Relaxed structures from a DFT study of interstitial H near the interface of ZrO2/SiO2 on Si(001)

They can include metastable forms and reference structures, such as a clean host or a free molecule. Learned potentials proposed many of the starting structures, and made any amorphous part.

A periodic cell (H5O130Si122Zr33, charge +1), relaxed in r2SCAN:
290
Lattice="10.8885 0 0 0 10.8885 0 1.0815 -0.3679 38.1182" pbc="T T T"
O 2.878 2.729 0.135
O 8.338 8.107 0.2
Si 4.055 3.855 0.304
Si 9.474 9.27 0.303
Si 1.616 1.734 0.425
Si 2.014 7.042 0.416
Si 4.113 9.377 0.438
Si 7.217 6.969 0.511
Si 7.529 1.797 0.589
Si 9.199 3.574 0.625
Si 2.839 0.047 1.629
Si 0.253 8.143 1.576
Si 8.49 0.016 1.743
Si 5.689 2.774 1.672
Si 3.045 5.453 1.747
Si 8.321 5.38 1.813
Si 5.647 8.187 1.761
Si 0.121 2.756 1.867
Si 4.283 1.371 2.997
Si 9.793 6.786 3.025
Si 1.545 9.528 3.025
Si 1.574 4.147 3.095
Si 7.043 9.564 3.073
Si 9.8 1.29 3.215
Si 6.941 4.097 3.18
Si 4.359 6.796 3.153
Si 5.638 0.018 4.409
Si 2.94 2.728 4.403
Si 2.926 8.18 4.411
Si 8.412 8.157 4.397
Si 8.362 2.698 4.464
Si 0.225 5.479 4.465
Si 0.267 10.829 4.521
Si 5.658 5.457 4.56
Si 1.617 1.362 5.818
Si 6.992 1.353 5.808
Si 4.262 4.07 5.83
Si 9.744 4.08 5.804
Si 1.58 6.835 5.808
Si 7.068 6.826 5.835
Si 4.295 9.532 5.792
Si 9.744 9.487 5.824
Si 8.369 -0.016 7.144
Si 2.96 0.004 7.191
Si 0.223 2.715 7.164
Si 5.646 2.717 7.168
Si 8.402 5.437 7.194
Si 2.917 5.458 7.165
Si 0.215 8.145 7.192
Si 5.67 8.179 7.169
Si 9.724 1.346 8.511
Si 1.569 4.101 8.528
Si 7.009 4.067 8.531
Si 4.301 6.795 8.525
Si 1.577 9.515 8.531
Si 7.035 9.534 8.539
Si 4.322 1.366 8.556
Si 9.755 6.792 8.57
Si 5.699 0.014 9.906
Si 11.063 -0.037 9.867
Si 8.355 2.691 9.89
Si 2.959 2.765 9.875
Si 5.654 5.427 9.894
Si 11.101 5.423 9.926
Si 2.954 8.164 9.891
Si 8.377 8.161 9.91
Si 1.563 1.364 11.12
Si 9.69 4.06 11.247
Si 4.354 9.524 11.231
Si 7.033 1.346 11.33
Si 4.325 4.084 11.309
Si 1.589 6.802 11.256
Si 7 6.795 11.253
Si 9.712 9.519 11.306
Si 2.966 0.068 12.449
Si 11.065 2.631 12.496
Si 8.337 5.437 12.622
Si 2.968 5.49 12.639
Si 11.109 8.149 12.622
Si 5.689 8.166 12.649
Si 8.336 -0.055 12.737
Si 5.683 2.714 12.708
Si 1.54 4.022 13.767
Si 1.669 9.579 13.793
Si 4.284 1.293 13.98
Si 9.784 1.292 13.999
Si 9.73 6.787 13.978
Si 7.011 4.106 14.095
Si 4.272 6.897 14.058
Si 7.001 9.46 14.182
Si 2.63 2.493 15.124
Si 10.94 5.16 15.124
Si 0.571 0.149 15.228
Si 3.297 8.729 15.236
Si 8.728 2.948 15.253
Si 5.096 10.371 15.276
Si 5.842 5.769 15.368
Si 8.233 7.833 15.489
O 1.566 1.37 15.655
O 9.856 4.054 15.749
O 7.056 6.757 15.858
H 0.853 5.79 16.197
O 3.042 3.259 16.503
O 8.16 2.199 16.607
H 5.369 -0.098 16.684
O 2.516 8.555 16.706
O 11.27 10.24 16.663
O 5.031 5.45 16.761
O 8.934 8.151 16.959
Si 1.362 9.304 17.577
O 6.443 3.648 17.918
Si 2.53 3.347 18.031
O 9.993 5.933 17.954
Si 7.803 2.796 18.061
O 1.01 3.962 18.123
Si 5.228 4.69 18.161
Si 9.798 7.527 18.19
O 11.256 8.233 18.282
O 9.162 3.524 18.597
O 2.544 1.892 18.718
O 3.77 4.189 18.701
Si 10.46 4.542 18.662
O 2.136 10.175 18.718
O 7.281 1.616 19.054
O 5.827 5.621 19.355
H 10.826 0.416 19.65
Si 2.133 0.633 19.629
O 9.004 7.762 19.619
O 6.482 10.09 19.905
O 9.12 0.168 20.142
Si 7.496 0.425 20.076
O 0.617 0.821 20.208
O 10.704 4.903 20.215
O 3.085 0.574 20.941
Si 6.276 5.246 20.862
O 7.742 4.675 21.173
Si 9.204 8.049 21.204
Zr 5.889 8.807 21.32
O 5.218 4.166 21.505
O 10.39 9.024 21.533
Si 9.373 0.987 21.567
O 9.762 2.526 21.635
O 6.217 6.711 21.583
O 7.597 0.944 21.711
Zr 9.697 4.509 21.809
O 3.197 5.771 21.773
O 4.035 8.284 22.012
O 7.812 8.629 21.957
O 9.325 6.678 22.12
O 2.805 3.143 22.293
Si 3.845 4.381 22.3
O 1.437 7.662 22.316
Si 2.919 7.189 22.488
O 5.388 10.324 22.605
O 10.044 0.244 22.815
Zr 3.076 1.052 22.862
O 11.247 4.802 23.198
Zr 11.429 9.255 23.234
Zr 7.559 6.658 23.342
O 2.417 10.006 23.305
O 4.947 1.943 23.63
Zr 6.604 0.815 23.675
O 1.336 1.754 23.709
O 6.422 5.049 23.89
O 3.812 4.589 23.951
O 8.82 4.917 23.995
O 8.397 2.053 24.086
O 3.3 7.21 24.142
O 5.852 7.655 24.117
Zr 1.762 3.796 24.226
Zr 4.37 9.209 24.165
Zr 10.343 1.447 24.56
Zr 10.41 6.032 24.805
O 8.693 7.471 24.834
O 11.424 7.838 24.783
O 6.173 10.157 24.962
O 10.832 10.456 25.03
O 3.65 0.344 25.081
Zr 7.492 3.677 25.101
Zr 5.006 5.961 25.077
O 10.994 3.191 25.459
O 1.39 5.489 25.517
O 6.59 1.65 25.629
Zr 4.544 2.213 25.789
O 2.693 2.961 25.949
O 5.573 4.01 26.029
Zr 2.123 7.306 26.129
O 3.707 8.783 26.086
O 6.712 6.242 26.417
O 8.51 9.772 26.538
O 3.762 6.052 26.648
O 9.8 6.036 26.709
Zr 8.272 7.603 26.848
Zr 6.715 -0.255 26.89
O 9.849 1.383 26.916
O 1.432 0.775 27.035
O 8.01 3.742 27.006
O 1.327 9.094 27.047
Zr 10.445 10.227 27.017
Zr 2.999 10.474 27
Zr 1.011 2.733 27.327
O 4.705 0.864 27.414
O 6.468 8.784 27.682
Zr 6.535 4.906 28.024
O 9.997 8.128 28.019
O 1.854 6.828 28.204
O 7.278 1.097 28.305
O 10.4 3.902 28.313
O 2.335 3.767 28.441
Zr 8.907 2.426 28.466
O 4.952 3.664 28.599
Zr 3.394 5.5 28.656
O 8.066 6.213 28.664
Zr 9.994 5.866 28.853
O 5.253 6.384 29.001
O 2.848 9.671 28.99
O 10.657 10.391 29.078
Zr 0.896 8.533 29.156
Zr 5.634 1.873 29.375
O 0.925 1.921 29.502
O 7.37 3.451 29.515
Zr 5.811 8.329 29.571
O 5.439 10.501 29.8
O 3.749 1.511 30.022
O 11 7.016 30.237
O 9.284 1.86 30.392
Zr 2.385 2.989 30.386
O 2.865 5.134 30.529
O 7.442 8.228 30.55
Zr 3.614 10.356 30.683
Zr 10.932 0.534 30.795
O 9.612 4.662 30.894
O 4.45 8.486 31.076
O 1.038 9.396 31.06
O 5.889 2.518 31.402
Zr 7.98 3.271 31.551
O 1.997 0.918 31.781
O 1.092 3.685 31.878
Si 10.621 4.529 32.143
Si 7.741 8.431 32.129
O 3.577 3.421 32.219
O 7.096 4.963 32.219
O 9.206 7.891 32.41
Zr 11.203 7.935 32.365
O 9.903 0.085 32.467
O 2.454 7.245 32.461
O 7.472 9.979 32.489
Si 4.888 2.626 32.695
Zr 2.571 5.21 32.68
O 7.861 1.73 32.782
O 11.269 5.861 32.77
O 6.541 7.606 32.939
O 3.23 9.875 32.886
Si 8.425 0.261 33.112
O 4.307 1.148 33.061
Si 2.791 0.52 33.174
O 4.766 5.959 33.161
Zr 4.109 7.996 33.207
O 9.787 3.638 33.251
Si 6.417 5.951 33.276
O 5.485 3.338 34.032
O 11.219 8.763 34.155
O 1.954 0.813 34.484
O 2.436 5.226 34.629
O 8.273 0.091 34.727
O 7.236 5.836 34.676
Si 10.01 3.463 34.918
O 3.431 7.621 35.037
O 11.535 2.905 35.248
O 8.809 2.531 35.423
O 9.272 7.489 35.427
O 3.512 2.57 35.494
O 9.676 4.938 35.475
Si 1.983 1.979 35.629
Si 5.141 2.819 35.567
Si 10.759 8.167 35.587
O 6.222 1.587 35.701
Si 8.514 6.074 35.669
Si 2.442 6.466 35.673
Si 7.835 1.266 35.754
O 11.828 7.005 35.929
O 5.462 3.819 36.813
O 10.816 9.244 36.821
O 1.892 1.278 37.083
O 2.862 5.881 37.121
O 8.188 0.799 37.244
O 7.879 6.002 37.157
H 5.84 9.577 37.34
H 10.753 3.617 37.405
O 4.112 7.872 38.075

A periodic cell (H5O130Si122Zr33, charge -1), relaxed in r2SCAN:
290
Lattice="10.8885 0 0 0 10.8885 0 1.0815 -0.3679 38.1182" pbc="T T T"
O 2.852 2.736 0.181
O 8.308 8.123 0.231
Si 4.037 3.856 0.304
Si 9.459 9.271 0.283
Si 1.591 1.735 0.437
Si 1.996 7.041 0.393
Si 4.092 9.388 0.439
Si 7.194 6.974 0.512
Si 7.51 1.799 0.584
Si 9.178 3.581 0.627
Si 2.818 0.053 1.636
Si 0.235 8.143 1.562
Si 8.479 0.022 1.736
Si 5.671 2.778 1.672
Si 3.025 5.462 1.74
Si 8.298 5.386 1.817
Si 5.623 8.196 1.762
Si 0.095 2.763 1.874
Si 4.262 1.38 2.997
Si 9.772 6.797 3.019
Si 1.517 9.531 3.019
Si 1.552 4.16 3.09
Si 4.33 6.808 3.15
Si 7.023 9.577 3.065
Si 9.772 1.299 3.218
Si 6.915 4.106 3.18
Si 5.615 0.028 4.406
Si 2.915 2.739 4.398
Si 2.897 8.191 4.409
Si 8.388 8.168 4.391
Si 8.334 2.708 4.465
Si 0.201 5.49 4.462
Si 0.242 10.836 4.516
Si 5.63 5.469 4.555
Si 1.589 1.374 5.811
Si 6.962 1.366 5.807
Si 4.232 4.085 5.825
Si 9.716 4.094 5.8
Si 1.55 6.848 5.806
Si 7.039 6.839 5.828
Si 4.268 9.545 5.788
Si 9.716 9.501 5.82
Si 8.34 -0.001 7.14
Si 2.93 0.019 7.185
Si 5.614 2.733 7.163
Si 11.081 2.728 7.158
Si 2.887 5.472 7.161
Si 8.371 5.451 7.189
Si 5.64 8.192 7.164
Si 11.072 8.159 7.188
Si 9.692 1.363 8.506
Si 1.535 4.118 8.521
Si 6.974 4.085 8.525
Si 4.27 6.811 8.52
Si 1.545 9.531 8.526
Si 7.003 9.55 8.532
Si 4.287 1.385 8.551
Si 9.719 6.81 8.565
Si 5.667 0.032 9.895
Si 11.028 -0.022 9.86
Si 8.319 2.709 9.884
Si 2.923 2.786 9.869
Si 5.622 5.447 9.892
Si 11.064 5.441 9.916
Si 2.922 8.18 9.885
Si 8.341 8.179 9.908
Si 1.524 1.384 11.108
Si 9.645 4.088 11.236
Si 1.55 6.821 11.246
Si 4.324 9.543 11.221
Si 6.997 1.362 11.323
Si 4.287 4.106 11.303
Si 6.962 6.818 11.256
Si 9.675 9.537 11.303
Si 2.933 0.087 12.43
Si 11.013 2.65 12.474
Si 2.929 5.515 12.631
Si 8.299 5.463 12.625
Si 11.073 8.167 12.617
Si 8.296 -0.039 12.736
Si 5.648 2.735 12.695
Si 5.651 8.193 12.653
Si 1.491 4.037 13.735
Si 1.629 9.61 13.773
Si 4.247 1.311 13.959
Si 9.73 1.329 13.985
Si 9.697 6.814 13.986
Si 6.963 4.131 14.085
Si 4.217 6.935 14.054
Si 6.97 9.477 14.197
Si 2.585 2.511 15.088
Si 10.907 5.172 15.112
Si 0.513 0.176 15.198
Si 3.244 8.778 15.244
Si 8.665 2.969 15.263
Si 5.06 10.403 15.272
Si 5.779 5.787 15.353
Si 8.202 7.84 15.526
O 1.53 1.38 15.623
O 9.812 4.074 15.707
O 7.014 6.76 15.807
H 0.836 5.796 16.174
O 3.005 3.328 16.419
O 8.088 2.221 16.583
O 11.168 10.234 16.593
H 5.33 -0.051 16.672
O 4.956 5.499 16.721
O 2.462 8.647 16.706
O 8.863 8.103 17.012
Si 1.259 9.351 17.568
O 6.337 3.637 17.759
O 9.996 5.901 17.938
Si 2.524 3.374 17.97
Si 7.705 2.805 18.071
O 0.982 3.929 18.06
Si 5.197 4.746 18.141
Si 9.769 7.48 18.231
O 11.208 8.221 18.233
O 9.132 3.498 18.512
O 2.639 1.886 18.569
O 3.72 4.242 18.644
Si 10.429 4.486 18.631
O 1.942 10.252 18.718
O 7.298 1.559 19
O 5.758 5.703 19.301
Si 2.062 0.753 19.555
O 9.052 7.654 19.695
H 7.128 3.967 19.896
O 0.576 1.269 19.959
O 6.68 10.083 20.025
O 10.673 4.782 20.188
Si 7.491 0.593 20.278
O 9.102 0.355 20.42
Si 6.504 5.062 20.703
O 2.962 0.574 20.879
Si 10.372 1.056 21.107
Si 9.32 8.008 21.274
Zr 6.038 8.728 21.323
O 6.381 6.654 21.418
O 5.367 4.164 21.529
O 10.485 9.034 21.464
O 7.068 1.24 21.69
O 7.896 4.884 21.716
O 3.287 5.73 21.763
O 10.055 2.453 21.93
Zr 9.866 4.506 21.925
O 4.161 8.23 21.986
O 7.943 8.55 22.049
O 2.934 3.139 22.23
O 9.598 6.699 22.25
O 1.576 7.66 22.216
Si 3.985 4.359 22.274
O 10.987 0.292 22.407
Si 3.044 7.154 22.46
O 5.401 10.277 22.623
Zr 3.219 1.023 22.808
Zr 0.716 9.222 23.143
O 11.418 4.846 23.211
Zr 7.621 6.485 23.202
O 2.59 9.961 23.336
Zr 6.625 0.828 23.591
O 4.951 1.95 23.675
O 1.657 1.797 23.791
O 3.937 4.568 23.943
O 6.539 4.965 24.027
O 5.918 7.557 24.029
Zr 10.475 1.522 24.06
O 8.461 1.93 24.085
O 8.984 4.774 24.068
O 3.355 7.176 24.13
Zr 1.929 3.817 24.246
Zr 4.488 9.156 24.165
O 11.497 7.861 24.749
Zr 10.451 6.055 24.79
O 8.689 7.361 24.829
O 10.705 10.593 24.845
O 6.268 10.112 24.961
Zr 5.099 5.944 25.105
O 3.751 0.314 25.159
Zr 7.602 3.583 25.151
O 11.056 3.068 25.342
O 6.638 1.65 25.638
O 1.406 5.475 25.567
Zr 4.596 2.206 25.813
O 2.763 3.014 26.003
O 5.651 3.994 26.125
Zr 2.172 7.303 26.111
O 3.77 8.737 26.105
O 6.688 6.304 26.503
O 3.788 6.008 26.642
O 8.631 9.748 26.584
O 9.829 6.019 26.698
Zr 6.844 -0.232 26.84
Zr 8.326 7.566 26.819
Zr 10.55 10.383 26.905
O 1.512 0.774 27.012
O 1.339 9.12 26.996
Zr 3.087 10.454 26.987
O 9.955 1.445 27.14
O 8.052 3.745 27.069
Zr 0.98 2.723 27.241
O 4.758 0.884 27.465
O 6.496 8.852 27.702
Zr 6.53 4.895 28.038
O 10.03 7.986 28.106
O 1.893 6.844 28.19
O 7.312 1.113 28.327
O 10.438 3.924 28.331
Zr 8.943 2.472 28.549
O 2.289 3.752 28.452
Zr 3.391 5.469 28.634
O 4.93 3.668 28.657
O 8.077 6.171 28.685
Zr 10.011 5.889 28.852
O 5.234 6.394 29.019
O 2.872 9.638 28.991
O 10.662 10.348 29.034
Zr 0.888 8.523 29.117
Zr 5.638 1.846 29.364
O 0.901 1.885 29.539
Zr 5.805 8.335 29.539
O 7.335 3.436 29.576
O 5.434 10.505 29.858
O 3.736 1.493 30.044
O 11.063 6.991 30.282
Zr 2.369 2.966 30.362
O 9.27 1.842 30.474
O 2.862 5.124 30.535
O 7.422 8.218 30.555
Zr 3.598 10.345 30.681
Zr 10.917 0.488 30.767
O 9.584 4.632 30.933
O 1.033 9.385 31.049
O 4.463 8.481 31.102
O 5.883 2.468 31.442
Zr 7.955 3.236 31.576
O 1.977 0.89 31.805
O 1.086 3.675 31.884
Si 7.73 8.415 32.125
O 3.562 3.402 32.23
Si 10.611 4.505 32.159
O 7.094 4.939 32.26
Zr 11.195 7.906 32.313
O 9.195 7.872 32.411
O 9.904 0.046 32.482
O 2.441 7.228 32.458
O 7.464 9.959 32.517
Zr 2.552 5.19 32.645
Si 4.865 2.601 32.704
O 11.253 5.838 32.797
O 7.86 1.71 32.853
O 3.217 9.854 32.918
O 6.54 7.59 32.956
Si 8.433 0.235 33.125
O 4.276 1.141 33.124
Si 2.766 0.496 33.187
O 4.76 5.944 33.173
Zr 4.104 7.981 33.169
O 9.8 3.613 33.291
Si 6.406 5.941 33.286
O 5.462 3.322 34.048
O 11.22 8.725 34.143
O 1.934 0.795 34.509
O 2.43 5.205 34.624
O 7.215 5.827 34.703
O 8.284 0.059 34.754
Si 10.006 3.449 34.937
O 3.428 7.615 35.039
O 11.527 2.895 35.3
O 3.503 2.544 35.547
O 8.815 2.511 35.472
O 9.657 4.915 35.518
O 9.269 7.47 35.453
Si 1.971 1.96 35.641
Si 5.13 2.799 35.567
Si 2.445 6.455 35.644
Si 10.766 8.142 35.565
O 6.219 1.574 35.724
Si 8.501 6.06 35.674
Si 7.832 1.244 35.752
O 11.831 6.99 35.958
O 5.45 3.799 36.824
O 10.804 9.227 36.812
O 1.874 1.261 37.106
O 2.869 5.874 37.111
O 7.861 6.002 37.172
O 8.163 0.779 37.259
H 5.821 9.593 37.347
H 10.755 3.641 37.423
O 4.09 7.885 38.087

A periodic cell (H5O130Si122Zr33, charge -1), relaxed in r2SCAN:
290
Lattice="10.8885 0 0 0 10.8885 0 1.0815 -0.3679 38.1182" pbc="T T T"
O 2.867 2.717 0.173
O 8.325 8.102 0.233
Si 4.043 3.847 0.303
Si 9.466 9.261 0.291
Si 1.598 1.724 0.428
Si 2.005 7.032 0.389
Si 4.109 9.372 0.445
Si 7.201 6.962 0.512
Si 7.516 1.786 0.578
Si 9.188 3.564 0.627
Si 2.827 0.037 1.633
Si 0.246 8.131 1.564
Si 8.482 0.007 1.736
Si 5.68 2.764 1.671
Si 3.029 5.446 1.739
Si 8.307 5.369 1.814
Si 5.636 8.178 1.772
Si 0.106 2.744 1.875
Si 4.276 1.359 2.996
Si 9.787 6.774 3.018
Si 1.534 9.511 3.022
Si 1.566 4.136 3.093
Si 7.038 9.555 3.074
Si 9.786 1.275 3.218
Si 6.931 4.083 3.181
Si 4.343 6.782 3.153
Si 5.629 0.004 4.41
Si 2.931 2.714 4.401
Si 8.406 8.142 4.395
Si 2.913 8.166 4.413
Si 8.351 2.683 4.467
Si 0.215 5.465 4.464
Si 0.257 10.811 4.518
Si 5.645 5.441 4.559
Si 1.609 1.344 5.815
Si 6.983 1.337 5.811
Si 4.254 4.052 5.831
Si 9.736 4.064 5.805
Si 1.569 6.817 5.81
Si 7.06 6.808 5.832
Si 4.288 9.516 5.793
Si 9.738 9.47 5.825
Si 8.361 -0.035 7.145
Si 2.951 -0.013 7.192
Si 0.215 2.696 7.163
Si 5.636 2.698 7.172
Si 2.91 5.44 7.165
Si 8.392 5.418 7.195
Si 0.205 8.126 7.196
Si 5.662 8.159 7.169
Si 9.719 1.324 8.511
Si 7 4.048 8.533
Si 1.563 4.08 8.526
Si 4.295 6.775 8.527
Si 1.572 9.492 8.535
Si 7.029 9.512 8.539
Si 4.315 1.344 8.561
Si 9.745 6.772 8.573
Si 11.056 -0.062 9.868
Si 5.69 -0.018 9.909
Si 2.953 2.747 9.877
Si 8.346 2.667 9.888
Si 5.647 5.409 9.901
Si 11.099 5.403 9.922
Si 2.95 8.14 9.898
Si 8.366 8.139 9.917
Si 1.563 1.336 11.114
Si 9.685 4.04 11.233
Si 4.354 9.489 11.248
Si 7.026 1.315 11.326
Si 4.315 4.068 11.316
Si 1.586 6.776 11.263
Si 6.986 6.778 11.267
Si 9.708 9.491 11.31
Si 2.965 0.041 12.451
Si 11.057 2.605 12.474
Si 8.341 5.418 12.612
Si 11.11 8.124 12.629
Si 8.327 -0.088 12.738
Si 5.674 2.685 12.697
Si 2.963 5.473 12.661
Si 5.674 8.13 12.692
Si 1.527 3.985 13.753
Si 1.671 9.557 13.799
Si 4.281 1.267 13.98
Si 9.779 1.275 13.972
Si 9.731 6.759 13.982
Si 7.014 4.078 14.06
Si 4.248 6.869 14.126
Si 7.005 9.433 14.207
Si 2.619 2.464 15.119
Si 10.935 5.117 15.121
Si 0.546 0.127 15.214
Si 8.706 2.91 15.233
Si 3.288 8.751 15.291
Si 5.109 10.368 15.298
Si 5.847 5.692 15.379
Si 8.237 7.788 15.515
O 1.562 1.332 15.648
O 9.846 4.007 15.712
O 7.048 6.713 15.801
H 0.864 5.743 16.182
O 8.099 2.126 16.52
O 3.045 3.278 16.454
O 11.173 10.188 16.605
H 5.387 -0.083 16.694
O 5.148 5.282 16.782
O 2.513 8.676 16.759
O 8.916 8.028 16.99
Si 1.258 9.318 17.601
O 10.004 5.791 17.909
Si 2.563 3.316 18.006
O 6.407 3.389 18.031
Si 7.789 2.532 18.07
O 1.018 3.868 18.084
Si 5.306 4.552 18.216
Si 9.807 7.377 18.202
O 11.248 8.118 18.201
O 9.145 3.361 18.507
O 2.658 1.824 18.596
Si 10.428 4.379 18.623
O 3.786 4.164 18.692
O 1.838 10.235 18.794
O 7.356 1.222 18.88
O 5.968 5.517 19.333
Si 2.019 0.743 19.609
O 9.099 7.533 19.662
O 6.376 9.907 19.742
H 8.733 10.049 19.687
O 0.575 1.352 20.027
Si 7.777 0.197 20.111
O 10.654 4.709 20.177
O 8.956 1.308 20.662
O 2.9 0.568 20.94
Si 6.336 5.32 20.898
Si 10.411 1.364 21.237
Si 9.283 8.03 21.203
O 7.825 4.825 21.329
Zr 5.995 9.13 21.392
O 10.414 9.091 21.422
O 5.296 4.2 21.511
O 6.189 6.778 21.573
O 7.172 0.138 21.73
O 3.29 5.838 21.749
Zr 9.813 4.637 21.914
O 7.891 8.501 21.952
O 4.131 8.378 22.084
O 10.424 2.704 22.215
O 2.867 3.197 22.235
O 9.531 6.741 22.233
O 1.545 7.758 22.206
Si 3.904 4.429 22.278
O 10.84 0.365 22.453
Si 3.017 7.264 22.461
O 4.969 10.601 22.724
Zr 3.208 1.049 22.848
Zr 11.497 9.29 23.14
O 11.395 5.028 23.223
Zr 7.569 6.684 23.268
O 2.439 10.038 23.448
Zr 6.578 0.835 23.587
O 4.971 2.1 23.7
O 1.621 1.827 23.882
O 8.365 2.048 23.941
O 3.853 4.654 23.932
O 6.475 5.079 23.927
O 8.888 4.904 23.993
Zr 10.432 1.589 24.141
O 3.301 7.244 24.145
O 5.883 7.673 24.14
Zr 1.845 3.867 24.218
Zr 4.373 9.243 24.194
Zr 10.417 6.108 24.803
O 8.661 7.481 24.841
O 11.441 7.901 24.751
O 6.29 10.169 24.865
O 10.621 10.611 24.858
Zr 7.522 3.66 25.071
Zr 5.041 6.015 25.081
O 3.752 0.389 25.185
O 10.985 3.208 25.342
O 6.628 1.683 25.647
O 1.359 5.534 25.612
Zr 4.562 2.281 25.811
O 2.726 3.092 25.999
O 5.619 4.067 26.046
Zr 2.12 7.362 26.11
O 3.707 8.819 26.131
O 6.67 6.339 26.475
O 3.761 6.083 26.639
O 8.567 9.809 26.61
O 9.757 6.075 26.707
Zr 6.778 -0.167 26.822
Zr 8.272 7.635 26.842
Zr 10.495 10.432 26.898
O 1.457 0.847 26.987
O 8.005 3.782 27.003
O 1.283 9.181 27.005
Zr 3.029 10.529 27.008
O 9.908 1.512 27.058
Zr 0.953 2.807 27.229
O 4.736 0.928 27.472
O 6.433 8.893 27.675
Zr 6.503 4.937 27.997
O 9.977 8.038 28.118
O 1.876 6.919 28.203
O 7.289 1.133 28.316
O 10.39 3.975 28.32
Zr 8.899 2.515 28.497
O 2.251 3.822 28.452
O 4.907 3.69 28.579
Zr 3.358 5.535 28.622
O 8.022 6.219 28.688
Zr 9.957 5.937 28.855
O 5.21 6.428 29.005
O 2.813 9.721 28.999
O 10.613 10.413 29.028
Zr 0.839 8.579 29.12
Zr 5.61 1.891 29.339
O 0.88 1.939 29.518
O 7.305 3.48 29.536
Zr 5.779 8.37 29.526
O 5.412 10.545 29.848
O 3.715 1.545 30.031
O 11.028 7.031 30.277
O 9.24 1.9 30.434
Zr 2.347 3.014 30.352
O 2.871 5.161 30.532
O 7.399 8.262 30.54
Zr 3.587 10.395 30.678
Zr 10.886 0.548 30.751
O 9.551 4.682 30.933
O 0.974 9.431 31.048
O 4.432 8.516 31.082
O 5.851 2.529 31.419
Zr 7.927 3.279 31.544
O 1.955 0.932 31.792
O 1.059 3.725 31.862
Si 7.703 8.462 32.112
O 3.528 3.433 32.239
Si 10.582 4.547 32.155
O 7.076 4.98 32.249
Zr 11.164 7.947 32.312
O 2.415 7.267 32.449
O 9.166 7.921 32.407
O 9.873 0.108 32.465
O 7.434 10.007 32.495
Zr 2.526 5.228 32.635
Si 4.843 2.64 32.692
O 7.826 1.759 32.828
O 11.225 5.877 32.797
O 6.517 7.633 32.944
O 3.192 9.89 32.903
Si 8.401 0.284 33.103
O 4.262 1.169 33.096
Si 2.746 0.534 33.172
O 4.743 5.982 33.163
Zr 4.078 8.015 33.157
O 9.789 3.64 33.286
Si 6.389 5.982 33.276
O 5.446 3.346 34.042
O 11.2 8.757 34.146
O 1.921 0.827 34.499
O 2.419 5.231 34.612
O 8.262 0.095 34.731
O 7.201 5.866 34.693
Si 9.995 3.473 34.931
O 3.413 7.643 35.031
O 11.516 2.92 35.3
O 8.806 2.535 35.468
O 3.493 2.568 35.543
O 9.644 4.939 35.511
O 9.257 7.493 35.455
Si 1.962 1.984 35.638
Si 5.12 2.821 35.562
Si 2.436 6.477 35.637
Si 10.755 8.162 35.566
Si 7.822 1.268 35.745
O 6.209 1.597 35.719
Si 8.487 6.083 35.668
O 11.822 7.008 35.95
O 5.444 3.813 36.825
O 10.799 9.237 36.821
O 1.873 1.272 37.099
O 2.863 5.885 37.099
O 8.162 0.786 37.246
O 7.851 6.011 37.168
H 10.764 3.624 37.424
H 5.845 9.575 37.356
O 4.111 7.867 38.09
